Relaxed structures: In0.25Ga0.75As/In0.1875Ga0.8125As on GaAs(110)

Each layer is strained to the substrate's lattice, and an alloy is one quasirandom cell.

A superlattice of the two layers (As64Ga50In14), relaxed in r2SCAN:
128
Lattice="7.9917 0 0 0 11.302 0 0 0 32.8607" pbc="T T T"
As 1.999 4.313 0.915
As 5.994 4.284 0.886
As 2.084 9.844 0.876
Ga 4.011 5.688 0.985
Ga 7.977 5.69 0.986
As 5.909 9.75 1.023
Ga 4.02 11.269 0.972
In 7.966 11.299 0.979
As 3.996 1.21 3.077
In 2.025 2.864 3.081
In 5.968 2.864 3.074
As 4.076 6.944 3.099
As 7.908 6.964 3.091
Ga 5.978 8.441 3.112
In 2.009 8.483 3.084
As 0.001 1.305 3.191
As 2.011 4.318 5.232
As 5.979 4.299 5.239
Ga 4.006 5.686 5.189
Ga 7.979 5.681 5.191
As 5.992 9.844 5.165
Ga 4.011 11.28 5.192
Ga 7.97 11.283 5.205
As 1.994 9.927 5.251
As 7.982 1.502 7.112
As 4.013 1.413 7.204
Ga 2.019 2.856 7.187
Ga 5.977 2.858 7.186
As 0 7.094 7.197
As 3.995 7.076 7.183
Ga 2.01 8.467 7.191
Ga 5.981 8.464 7.194
In 7.967 0.005 9.224
As 1.997 4.295 9.171
As 5.992 4.274 9.164
Ga 4.007 5.675 9.193
Ga 7.978 5.678 9.198
As 2.081 9.845 9.173
Ga 4.016 11.273 9.216
As 5.908 9.759 9.262
As 3.994 1.236 11.314
As 4.075 6.921 11.313
As 7.904 6.944 11.308
Ga 5.975 8.424 11.336
As -0.001 1.33 11.428
In 2.024 2.888 11.365
In 5.965 2.888 11.375
In 2.007 8.46 11.365
Ga 4.006 5.692 13.419
Ga 7.974 5.688 13.423
As 5.989 9.85 13.369
Ga 4.013 11.278 13.407
Ga 7.965 11.279 13.417
As 2.008 4.325 13.535
As 1.993 9.943 13.506
As 5.976 4.3 13.565
As 7.98 1.447 15.347
As 4.004 1.358 15.444
Ga 2.016 2.789 15.447
As 3.991 7.144 15.358
As 7.991 7.165 15.371
Ga 5.977 8.525 15.428
Ga 5.972 2.797 15.484
Ga 2.009 8.529 15.479
In 0 0.031 17.522
Ga 3.997 -0.001 17.523
As 1.997 4.045 17.534
In 0.004 5.667 17.501
In 3.991 5.667 17.5
As 5.91 9.807 17.524
As 5.993 4.06 17.557
As 2.082 9.81 17.56
As 3.997 1.379 19.586
Ga 2.017 2.812 19.634
Ga 5.974 2.814 19.644
Ga 2.012 8.513 19.637
Ga 5.982 8.511 19.617
As 7.991 1.465 19.683
As 0.002 7.132 19.655
As 3.995 7.111 19.666
Ga 0 0.017 21.62
Ga 3.998 0.016 21.619
As 2.014 4.26 21.623
As 5.98 4.262 21.628
Ga 0.001 5.671 21.619
Ga 3.997 5.672 21.619
As 1.999 9.932 21.627
As 5.995 9.928 21.619
As 0.001 1.465 23.558
Ga 2.019 2.815 23.615
Ga 5.977 2.815 23.616
As 0.002 7.134 23.58
As 3.997 7.114 23.568
Ga 2.012 8.512 23.617
Ga 5.983 8.512 23.62
As 3.999 1.379 23.653
In 0 0.02 25.709
As 2 4.062 25.71
As 5.996 4.062 25.705
In 0.002 5.678 25.735
In 3.998 5.679 25.735
As 2.085 9.802 25.701
As 5.911 9.797 25.716
Ga 4 11.295 25.711
As 3.999 1.362 27.776
Ga 2.019 2.796 27.788
Ga 5.978 2.798 27.781
Ga 2.013 8.536 27.798
Ga 5.982 8.536 27.828
As 0.001 1.447 27.873
As 3.996 7.137 27.89
As 0.003 7.157 27.877
As 5.982 4.271 29.739
Ga 0.002 0.032 29.842
Ga 3.997 0.028 29.836
As 2.015 4.259 29.758
Ga 0.005 5.667 29.821
Ga 3.996 5.669 29.822
As 1.999 9.931 29.804
As 5.996 9.931 29.847
Ga 5.978 2.887 31.748
As 4.008 1.443 31.846
As 7.989 1.53 31.757
Ga 2.021 2.884 31.786
As 0.002 7.074 31.831
As 3.997 7.054 31.819
Ga 2.012 8.458 31.756
Ga 5.982 8.457 31.814
